Relaxed structures from a DFT study of interstitial H near the interface of pseudomorphic Si0.5Ge0.5 on Si(001)

They can include metastable forms and reference structures, such as a clean host or a free molecule. Learned potentials proposed many of the starting structures, and made any amorphous part.

A periodic cell (Ge60HSi180, charge +1), relaxed in r2SCAN:
241
Lattice="12.174 0 0 0 12.174 0 0 0 33.1968" pbc="T T T"
Ge 7.91 0.593 0.696
Si 11.59 1.816 0.681
Si 3.045 3.021 0.736
Si 6.674 4.262 0.675
Ge 10.346 5.468 0.671
Ge 1.835 6.668 0.72
Si 5.466 7.962 0.692
Ge 9.119 9.159 0.705
Ge 0.629 10.308 0.705
Si 4.268 11.57 0.731
Ge 0.026 0.018 2.114
Si 3.654 1.206 2.113
Ge 7.25 2.45 2.11
Ge 10.997 3.626 2.101
Si 2.415 4.815 2.114
Ge 6.074 6.104 2.052
Ge 9.786 7.313 2.129
Si 1.23 8.494 2.125
Si 4.894 9.759 2.098
Si 8.483 10.957 2.125
Si 1.865 0.61 3.513
Si 5.446 1.789 3.516
Ge 9.127 3.038 3.518
Si 0.626 4.255 3.519
Ge 4.231 5.473 3.498
Ge 7.899 6.721 3.518
Si 11.636 7.874 3.514
Ge 3.059 9.143 3.506
Si 6.687 10.357 3.506
Ge 10.319 11.552 3.505
Ge 1.227 2.424 4.936
Ge 4.863 3.618 4.938
Si 0.025 6.061 4.884
Si 3.649 7.301 4.898
Si 7.283 8.551 4.884
Ge 10.993 9.695 4.897
Si 2.47 10.998 4.897
Si 6.087 12.168 4.889
Ge 9.725 1.207 4.983
Ge 8.495 4.867 4.957
Si 7.852 0.613 6.319
Si 6.686 4.217 6.346
Ge 10.392 5.474 6.335
Ge 1.844 6.657 6.304
Ge 5.476 7.899 6.283
Ge 9.121 9.069 6.302
Ge 0.647 10.408 6.319
Si 4.277 11.585 6.261
Si 11.578 1.808 6.36
Si 3.038 3.054 6.356
Ge 3.681 1.208 7.714
Si 7.263 2.412 7.709
Si 10.994 3.621 7.705
Si 2.467 4.85 7.739
Ge 6.083 6.048 7.744
Si 9.72 7.27 7.748
Ge 1.207 8.519 7.727
Ge 4.856 9.772 7.691
Ge 8.537 10.963 7.689
Si 0.012 0.029 7.763
Si 1.85 0.59 9.115
Si 5.487 1.863 9.14
Ge 9.135 3.025 9.059
Ge 0.622 4.241 9.138
Si 4.247 5.442 9.143
Si 7.921 6.692 9.114
Ge 6.701 10.365 9.14
Si 10.376 11.502 9.089
Ge 11.529 7.893 9.166
Ge 3.04 9.145 9.165
Ge 9.683 1.131 10.473
Si 1.337 2.412 10.5
Si 4.835 3.641 10.528
Ge 8.5 4.864 10.511
Si 10.916 9.741 10.541
Si 2.418 10.989 10.524
Ge 6.11 0.061 10.566
Si 0.05 6.076 10.555
Ge 3.668 7.263 10.571
Ge 7.311 8.496 10.556
Ge 11.708 1.487 11.726
Ge 10.342 5.579 11.912
Si 9.114 9.209 11.945
Ge 0.602 10.329 11.916
Ge 4.222 11.6 11.945
Si 7.93 0.624 12.01
Si 3.063 3.043 11.962
Ge 6.657 4.233 11.954
Si 1.832 6.637 11.959
Si 5.491 7.889 11.962
H 11.185 2.755 12.615
Si 3.66 1.253 13.349
Ge 1.229 8.47 13.343
Ge 4.888 9.728 13.336
Si 7.325 2.438 13.366
Si 2.444 4.853 13.352
Ge 6.055 6.09 13.409
Ge 9.674 7.395 13.376
Si 8.55 10.991 13.355
Si 0.013 12.085 13.418
Ge 10.851 3.982 13.64
Ge 1.846 0.626 14.747
Ge 5.484 1.836 14.778
Si 9.029 3.075 14.846
Si 0.692 4.314 14.819
Si 4.216 5.458 14.794
Si 7.895 6.682 14.794
Ge 11.543 7.966 14.804
Ge 3.067 9.086 14.792
Ge 6.728 10.386 14.77
Si 10.341 11.564 14.759
Si 6.083 0.01 16.196
Ge 9.73 1.221 16.174
Ge 1.216 2.46 16.208
Si 4.862 3.677 16.177
Si 8.484 4.902 16.206
Ge 0.011 6.11 16.227
Si 3.655 7.259 16.197
Ge 7.31 8.509 16.198
Si 10.942 9.799 16.196
Ge 2.444 10.955 16.206
Si 7.885 0.607 17.57
Si 11.551 1.841 17.591
Si 3.079 3.062 17.577
Si 6.667 4.283 17.563
Si 10.317 5.47 17.575
Si 1.857 6.718 17.604
Si 5.452 7.902 17.572
Si 9.151 9.15 17.575
Si 0.581 10.366 17.576
Si 4.288 11.578 17.579
Si 12.167 0.014 18.939
Si 3.662 1.228 18.933
Si 7.294 2.449 18.917
Si 10.94 3.661 18.943
Si 2.443 4.876 18.943
Si 6.077 6.097 18.941
Si 9.744 7.315 18.927
Si 1.212 8.544 18.937
Si 4.866 9.739 18.928
Si 8.515 10.964 18.933
Si 1.828 0.621 20.288
Si 5.481 1.838 20.294
Si 9.115 3.049 20.293
Si 0.606 4.268 20.289
Si 4.261 5.486 20.308
Si 7.913 6.707 20.287
Si 11.567 7.915 20.293
Si 3.039 9.149 20.294
Si 6.692 10.346 20.29
Si 10.339 11.576 20.294
Si 6.086 0.004 21.646
Si 1.214 2.442 21.649
Si 8.518 4.88 21.649
Si 10.952 9.745 21.647
Si 9.73 1.225 21.654
Si 4.871 3.659 21.66
Si 0.001 6.091 21.654
Si 3.647 7.318 21.653
Si 7.304 8.526 21.654
Si 2.432 10.971 21.653
Si 7.909 0.61 23.012
Si 11.561 1.833 23.008
Si 3.04 3.05 23.01
Si 6.697 4.269 23.014
Si 10.347 5.482 23.008
Si 1.825 6.703 23.013
Si 5.476 7.919 23.01
Si 9.13 9.134 23.011
Si 0.604 10.356 23.007
Si 4.261 11.575 23.009
Si 12.169 0.006 24.368
Si 3.65 1.224 24.368
Si 7.305 2.438 24.37
Si 10.955 3.657 24.369
Si 2.434 4.875 24.37
Si 6.085 6.093 24.372
Si 9.739 7.307 24.369
Si 1.213 8.53 24.368
Si 4.868 9.746 24.367
Si 8.52 10.959 24.371
Si 1.824 0.615 25.725
Si 5.478 1.83 25.726
Si 9.131 3.044 25.729
Si 0.607 4.268 25.728
Si 4.26 5.48 25.728
Si 7.914 6.697 25.729
Si 11.563 7.918 25.73
Si 3.042 9.136 25.723
Si 6.694 10.349 25.727
Si 10.345 11.569 25.73
Si 6.085 0.002 27.084
Si 9.739 1.22 27.091
Si 1.218 2.442 27.085
Si 4.871 3.653 27.087
Si 8.522 4.869 27.089
Si -0.001 6.093 27.09
Si 3.648 7.307 27.082
Si 7.303 8.523 27.087
Si 10.954 9.744 27.09
Si 2.434 10.962 27.08
Si 7.909 0.609 28.445
Si 11.57 1.829 28.446
Si 3.045 3.047 28.445
Si 6.697 4.256 28.449
Si 10.348 5.478 28.448
Si 1.827 6.701 28.447
Si 5.475 7.908 28.439
Si 9.126 9.133 28.449
Si 0.612 10.354 28.441
Si 4.259 11.567 28.441
Si 0.012 0.004 29.805
Si 3.651 1.218 29.802
Si 7.3 2.428 29.811
Si 10.961 3.651 29.807
Si 2.44 4.875 29.804
Si 6.08 6.082 29.802
Si 9.731 7.303 29.805
Si 1.219 8.532 29.802
Si 4.868 9.735 29.791
Si 8.519 10.961 29.808
Si 1.838 0.605 31.175
Si 5.466 1.825 31.17
Si 9.132 3.035 31.162
Si 0.621 4.253 31.161
Si 4.261 5.478 31.174
Si 7.9 6.694 31.162
Si 11.563 7.917 31.15
Si 3.05 9.133 31.161
Si 6.685 10.347 31.156
Si 10.357 11.572 31.154
Si 9.767 1.219 32.523
Si 1.237 2.433 32.536
Si 4.847 3.645 32.54
Si 8.487 4.853 32.507
Si 0.008 6.089 32.49
Si 3.67 7.317 32.524
Si 7.28 8.521 32.515
Si 10.958 9.744 32.501
Si 2.474 10.956 32.532
Si 6.057 12.162 32.518

A periodic cell (Ge60HSi180, net moment 1 μB), relaxed in r2SCAN:
241
Lattice="12.174 0 0 0 12.174 0 0 0 33.1968" pbc="T T T"
Ge 7.907 0.599 0.7
Si 11.588 1.822 0.684
Si 3.042 3.026 0.739
Si 6.672 4.268 0.68
Ge 10.344 5.475 0.677
Ge 1.831 6.674 0.725
Si 5.463 7.967 0.697
Ge 9.115 9.165 0.71
Ge 0.625 10.315 0.708
Si 4.265 11.575 0.734
Ge 0.023 0.025 2.118
Si 3.65 1.212 2.118
Ge 7.25 2.457 2.115
Ge 10.995 3.632 2.107
Si 2.412 4.821 2.119
Ge 6.072 6.112 2.059
Ge 9.783 7.321 2.137
Si 1.225 8.502 2.13
Si 4.89 9.766 2.103
Si 8.478 10.966 2.132
Si 1.86 0.621 3.519
Si 5.442 1.799 3.52
Ge 9.125 3.048 3.526
Si 0.623 4.264 3.526
Ge 4.226 5.482 3.504
Ge 7.896 6.733 3.529
Si 11.632 7.887 3.524
Ge 3.052 9.156 3.512
Si 6.678 10.369 3.514
Ge 10.316 11.562 3.51
Si 6.076 0.007 4.901
Ge 1.221 2.435 4.945
Ge 4.858 3.626 4.944
Si 0.02 6.072 4.892
Si 3.641 7.314 4.902
Si 7.282 8.568 4.895
Ge 10.989 9.71 4.91
Si 2.462 11.011 4.907
Ge 9.724 1.217 4.99
Ge 8.495 4.88 4.966
Si 7.849 0.622 6.322
Si 6.682 4.228 6.349
Ge 10.39 5.486 6.349
Ge 1.84 6.671 6.313
Ge 5.468 7.916 6.285
Ge 9.115 9.095 6.319
Ge 0.642 10.43 6.336
Si 4.261 11.61 6.277
Si 11.573 1.824 6.374
Si 3.033 3.065 6.365
Ge 3.65 1.226 7.747
Si 7.263 2.421 7.707
Si 10.988 3.635 7.724
Si 2.46 4.861 7.746
Ge 6.075 6.064 7.74
Ge 1.2 8.536 7.735
Ge 4.851 9.793 7.693
Ge 8.541 10.991 7.715
Si 0.006 0.05 7.786
Si 9.718 7.29 7.755
Si 5.488 1.869 9.134
Ge 9.125 3.02 9.07
Si 4.247 5.453 9.143
Si 7.912 6.705 9.11
Ge 6.693 10.379 9.148
Si 10.372 11.55 9.126
Si 1.812 0.641 9.169
Ge 0.626 4.248 9.153
Ge 11.525 7.917 9.179
Ge 3.034 9.174 9.168
Ge 9.726 1.178 10.531
Si 4.84 3.643 10.517
Ge 8.501 4.88 10.495
Si 2.398 11.014 10.535
Ge 6.096 0.071 10.575
Si 1.255 2.44 10.586
Si 0.036 6.089 10.554
Ge 3.67 7.286 10.559
Ge 7.313 8.507 10.556
Si 10.915 9.769 10.551
Si 3.065 3.081 11.949
Ge 6.666 4.227 11.943
Ge 10.348 5.529 11.916
Si 1.828 6.683 11.941
Si 9.121 9.201 11.95
Ge 0.58 10.398 11.939
Si 7.929 0.626 11.998
Ge 11.567 1.826 11.958
Si 5.493 7.897 11.96
Ge 4.202 11.623 11.956
Si 2.494 4.918 13.32
Ge 1.218 8.51 13.329
Ge 4.884 9.738 13.333
Si 12.154 0.014 13.393
Si 3.626 1.282 13.361
Si 7.318 2.426 13.367
Ge 10.87 3.68 13.364
Ge 6.072 6.089 13.397
Ge 9.691 7.362 13.353
Si 8.555 10.991 13.351
H 1.116 2.834 13.714
Si 0.703 4.084 14.599
Si 10.36 11.545 14.75
Ge 1.826 0.613 14.775
Ge 5.475 1.826 14.769
Si 9.073 3.06 14.781
Si 4.24 5.466 14.792
Si 7.918 6.666 14.78
Ge 11.558 7.914 14.787
Ge 3.07 9.068 14.786
Ge 6.734 10.38 14.763
Si 6.084 0.002 16.19
Ge 9.728 1.21 16.153
Si 4.865 3.667 16.169
Si 8.507 4.863 16.166
Ge 0.027 6.003 16.153
Si 3.665 7.249 16.194
Ge 7.317 8.492 16.182
Si 10.952 9.763 16.179
Ge 2.45 10.931 16.197
Ge 1.233 2.436 16.271
Si 6.687 4.266 17.536
Si 10.332 5.436 17.541
Si 7.892 0.596 17.558
Si 11.539 1.817 17.599
Si 3.099 3.056 17.598
Si 1.85 6.667 17.56
Si 5.462 7.892 17.565
Si 9.159 9.131 17.56
Si 0.587 10.337 17.563
Si 4.291 11.561 17.572
Si 3.673 1.208 18.934
Si 7.298 2.437 18.906
Si 10.936 3.643 18.94
Si 2.454 4.867 18.947
Si 6.089 6.077 18.923
Si 9.757 7.288 18.901
Si 1.209 8.503 18.907
Si 4.874 9.726 18.922
Si 8.52 10.948 18.919
Si 12.168 12.16 18.932
Si 1.83 0.602 20.278
Si 5.491 1.821 20.291
Si 9.114 3.035 20.29
Si 0.609 4.251 20.28
Si 4.274 5.477 20.301
Si 7.924 6.688 20.269
Si 11.571 7.89 20.278
Si 3.039 9.122 20.271
Si 6.701 10.331 20.284
Si 10.341 11.554 20.287
Si 9.733 1.208 21.646
Si 1.217 2.426 21.641
Si 8.519 4.866 21.645
Si 0.005 6.074 21.647
Si 3.655 7.306 21.646
Si 7.313 8.509 21.641
Si 10.956 9.723 21.637
Si 2.434 10.948 21.637
Si 6.095 12.163 21.643
Si 4.876 3.645 21.653
Si 7.914 0.597 23.009
Si 11.563 1.819 23.001
Si 3.043 3.037 23.002
Si 6.699 4.258 23.011
Si 10.349 5.469 23.003
Si 1.83 6.69 23.004
Si 5.483 7.909 23.003
Si 9.134 9.118 23.005
Si 0.607 10.34 22.997
Si 4.262 11.558 22.997
Si 3.652 1.21 24.358
Si 7.308 2.428 24.365
Si 10.958 3.645 24.364
Si 2.436 4.864 24.363
Si 6.087 6.084 24.368
Si 9.742 7.295 24.366
Si 1.216 8.517 24.362
Si 4.873 9.736 24.361
Si 8.525 10.946 24.366
Si 12.172 12.167 24.36
Si 1.825 0.606 25.718
Si 5.478 1.821 25.72
Si 9.133 3.036 25.726
Si 0.609 4.26 25.723
Si 4.261 5.473 25.724
Si 7.915 6.689 25.726
Si 11.566 7.91 25.726
Si 3.045 9.127 25.718
Si 6.696 10.341 25.724
Si 10.348 11.559 25.726
Si 9.741 1.212 27.088
Si 1.22 2.434 27.081
Si 4.872 3.646 27.083
Si 8.523 4.862 27.087
Si 0 6.085 27.087
Si 3.649 7.301 27.079
Si 7.304 8.516 27.084
Si 10.956 9.736 27.088
Si 2.436 10.955 27.076
Si 6.087 12.17 27.081
Si 7.909 0.606 28.444
Si 11.571 1.825 28.444
Si 3.045 3.043 28.442
Si 6.696 4.252 28.447
Si 10.348 5.475 28.447
Si 1.827 6.698 28.446
Si 5.475 7.904 28.438
Si 9.127 9.13 28.447
Si 0.613 10.351 28.439
Si 4.26 11.563 28.438
Si 0.013 0.002 29.804
Si 3.651 1.216 29.801
Si 7.3 2.426 29.811
Si 10.961 3.649 29.807
Si 2.44 4.872 29.803
Si 6.08 6.079 29.802
Si 9.731 7.301 29.805
Si 1.219 8.53 29.802
Si 4.868 9.733 29.791
Si 8.519 10.959 29.807
Si 1.837 0.606 31.175
Si 5.465 1.827 31.171
Si 9.132 3.037 31.163
Si 0.62 4.255 31.162
Si 4.26 5.479 31.176
Si 7.899 6.695 31.163
Si 11.561 7.919 31.152
Si 3.049 9.133 31.162
Si 6.684 10.348 31.157
Si 10.355 11.573 31.154
Si 9.766 1.222 32.525
Si 1.236 2.436 32.538
Si 4.846 3.647 32.543
Si 8.487 4.856 32.511
Si 0.006 6.092 32.493
Si 3.668 7.319 32.527
Si 7.278 8.523 32.518
Si 10.955 9.747 32.504
Si 2.472 10.958 32.534
Si 6.056 12.165 32.52

A periodic cell (Ge60HSi180, net moment 1 μB), relaxed in r2SCAN:
241
Lattice="12.174 0 0 0 12.174 0 0 0 33.1968" pbc="T T T"
Ge 7.908 0.595 0.699
Si 11.589 1.817 0.684
Si 3.043 3.021 0.739
Si 6.673 4.265 0.68
Ge 10.344 5.47 0.676
Ge 1.832 6.669 0.724
Si 5.464 7.962 0.696
Ge 9.116 9.161 0.709
Ge 0.627 10.309 0.707
Si 4.267 11.57 0.734
Ge 0.025 0.019 2.117
Si 3.652 1.205 2.118
Ge 7.251 2.452 2.114
Ge 10.996 3.627 2.106
Si 2.413 4.815 2.118
Ge 6.073 6.107 2.06
Ge 9.785 7.315 2.135
Si 1.226 8.495 2.129
Si 4.892 9.76 2.102
Si 8.48 10.96 2.131
Si 1.863 0.61 3.52
Si 5.446 1.79 3.519
Ge 9.128 3.038 3.525
Si 0.625 4.255 3.525
Ge 4.228 5.473 3.504
Ge 7.899 6.725 3.528
Si 11.635 7.876 3.522
Ge 3.055 9.146 3.511
Si 6.683 10.358 3.513
Ge 10.319 11.552 3.51
Ge 1.224 2.424 4.945
Ge 4.862 3.615 4.944
Si 0.023 6.061 4.892
Si 3.644 7.303 4.901
Si 7.287 8.557 4.896
Ge 10.992 9.697 4.907
Si 2.466 10.998 4.908
Si 6.082 12.169 4.898
Ge 9.728 1.206 4.989
Ge 8.498 4.869 4.964
Si 7.854 0.608 6.321
Si 6.687 4.215 6.348
Ge 10.394 5.472 6.348
Ge 1.844 6.656 6.312
Ge 5.472 7.902 6.283
Ge 9.123 9.08 6.32
Ge 0.644 10.409 6.335
Si 4.269 11.595 6.274
Si 11.576 1.809 6.374
Si 3.037 3.05 6.364
Ge 3.657 1.208 7.742
Si 7.269 2.406 7.704
Si 10.992 3.619 7.723
Si 2.464 4.845 7.744
Ge 6.08 6.05 7.74
Ge 1.202 8.515 7.739
Ge 4.859 9.777 7.692
Ge 8.549 10.976 7.715
Si 0.009 0.03 7.781
Si 9.724 7.273 7.759
Si 5.494 1.856 9.13
Ge 9.127 3.011 9.07
Si 4.249 5.442 9.14
Si 7.914 6.693 9.109
Ge 6.704 10.361 9.147
Si 10.38 11.531 9.13
Si 1.82 0.61 9.159
Ge 0.63 4.234 9.152
Ge 11.532 7.886 9.189
Ge 3.042 9.155 9.163
Ge 9.727 1.165 10.529
Si 4.851 3.633 10.512
Ge 8.508 4.873 10.496
Si 2.404 10.987 10.534
Ge 6.107 0.056 10.567
Si 1.268 2.409 10.563
Si 0.043 6.057 10.575
Ge 3.668 7.271 10.559
Ge 7.323 8.492 10.563
Si 10.921 9.742 10.552
Ge 11.601 1.762 11.939
Si 3.082 3.019 11.928
Ge 6.671 4.217 11.941
Ge 10.359 5.459 11.933
Ge 0.593 10.336 11.939
Ge 4.218 11.59 11.945
Si 7.934 0.61 12
Si 1.856 6.621 11.955
Si 5.495 7.88 11.956
Si 9.137 9.166 11.961
Si 3.651 1.245 13.342
Si 2.523 4.828 13.315
Ge 1.221 8.452 13.348
Ge 4.891 9.719 13.332
Si 7.323 2.416 13.366
Ge 10.906 3.583 13.363
Ge 6.075 6.079 13.397
Ge 9.718 7.321 13.369
Si 8.56 10.972 13.35
Si 12.158 12.133 13.377
H 0.185 5.744 13.727
Si 0.572 4.476 14.585
Ge 1.81 0.656 14.725
Ge 5.473 1.834 14.767
Si 9.079 3.05 14.778
Si 4.241 5.458 14.79
Si 7.918 6.671 14.781
Ge 11.544 7.955 14.836
Ge 3.058 9.097 14.784
Ge 6.732 10.38 14.762
Si 10.349 11.568 14.751
Si 6.081 0.008 16.185
Ge 9.715 1.22 16.16
Ge 1.193 2.536 16.153
Si 4.871 3.676 16.174
Si 8.517 4.869 16.159
Si 3.653 7.263 16.186
Ge 7.316 8.498 16.184
Si 10.934 9.808 16.188
Ge 2.43 10.981 16.192
Ge 0 6.101 16.276
Si 3.062 3.082 17.55
Si 6.695 4.274 17.534
Si 7.882 0.604 17.564
Si 11.549 1.859 17.557
Si 10.3 5.459 17.587
Si 1.866 6.713 17.607
Si 5.454 7.9 17.558
Si 9.148 9.151 17.568
Si 0.576 10.374 17.565
Si 4.281 11.584 17.565
Si 12.168 0.03 18.918
Si 3.649 1.238 18.91
Si 7.294 2.447 18.908
Si 10.933 3.652 18.943
Si 2.451 4.877 18.946
Si 6.087 6.088 18.919
Si 9.736 7.315 18.924
Si 1.212 8.549 18.926
Si 4.863 9.741 18.914
Si 8.509 10.962 18.927
Si 1.824 0.628 20.274
Si 5.472 1.844 20.278
Si 9.11 3.043 20.292
Si 0.604 4.269 20.281
Si 4.273 5.484 20.298
Si 7.907 6.709 20.281
Si 11.565 7.916 20.282
Si 3.038 9.153 20.284
Si 6.686 10.348 20.283
Si 10.339 11.583 20.278
Si 6.079 0.009 21.634
Si 1.213 2.446 21.643
Si 8.515 4.88 21.642
Si 0 6.093 21.645
Si 3.65 7.319 21.641
Si 7.297 8.528 21.648
Si 10.951 9.75 21.634
Si 2.43 10.977 21.642
Si 9.727 1.222 21.65
Si 4.872 3.659 21.655
Si 7.903 0.61 23.005
Si 11.559 1.834 23.002
Si 3.039 3.053 23.004
Si 6.697 4.269 23.011
Si 10.345 5.484 23.001
Si 1.826 6.705 23.002
Si 5.473 7.922 23.007
Si 9.128 9.138 23
Si 0.602 10.359 22.997
Si 4.257 11.579 23.001
Si 12.168 0.008 24.363
Si 3.648 1.227 24.364
Si 7.304 2.439 24.366
Si 10.954 3.659 24.363
Si 2.433 4.878 24.364
Si 6.083 6.095 24.367
Si 9.737 7.311 24.362
Si 1.212 8.532 24.359
Si 4.865 9.75 24.361
Si 8.516 10.96 24.364
Si 1.822 0.617 25.721
Si 5.476 1.832 25.723
Si 9.13 3.045 25.725
Si 0.606 4.271 25.723
Si 4.258 5.482 25.725
Si 7.913 6.7 25.724
Si 11.562 7.921 25.723
Si 3.039 9.138 25.719
Si 6.691 10.35 25.724
Si 10.342 11.571 25.724
Si 6.084 0.004 27.081
Si 9.738 1.221 27.088
Si 1.216 2.444 27.082
Si 4.87 3.655 27.085
Si 8.52 4.871 27.085
Si 12.171 6.095 27.086
Si 3.646 7.31 27.079
Si 7.301 8.524 27.084
Si 10.952 9.745 27.085
Si 2.432 10.964 27.078
Si 7.907 0.61 28.443
Si 11.568 1.83 28.444
Si 3.043 3.049 28.443
Si 6.695 4.258 28.447
Si 10.346 5.48 28.445
Si 1.824 6.703 28.445
Si 5.473 7.909 28.437
Si 9.124 9.135 28.446
Si 0.609 10.356 28.439
Si 4.257 11.568 28.439
Si 0.011 0.006 29.804
Si 3.649 1.22 29.801
Si 7.298 2.43 29.811
Si 10.959 3.653 29.806
Si 2.438 4.876 29.803
Si 6.079 6.084 29.802
Si 9.729 7.305 29.803
Si 1.217 8.534 29.802
Si 4.867 9.736 29.791
Si 8.517 10.963 29.807
Si 1.837 0.606 31.175
Si 5.465 1.827 31.171
Si 9.131 3.037 31.162
Si 0.62 4.255 31.162
Si 4.259 5.479 31.175
Si 7.898 6.696 31.163
Si 11.56 7.919 31.151
Si 3.049 9.133 31.162
Si 6.683 10.349 31.157
Si 10.355 11.573 31.154
Si 9.766 1.22 32.524
Si 1.236 2.434 32.537
Si 4.846 3.647 32.543
Si 8.486 4.855 32.51
Si 0.006 6.091 32.492
Si 3.667 7.318 32.527
Si 7.278 8.523 32.518
Si 10.955 9.746 32.503
Si 2.472 10.957 32.534
Si 6.056 12.164 32.52
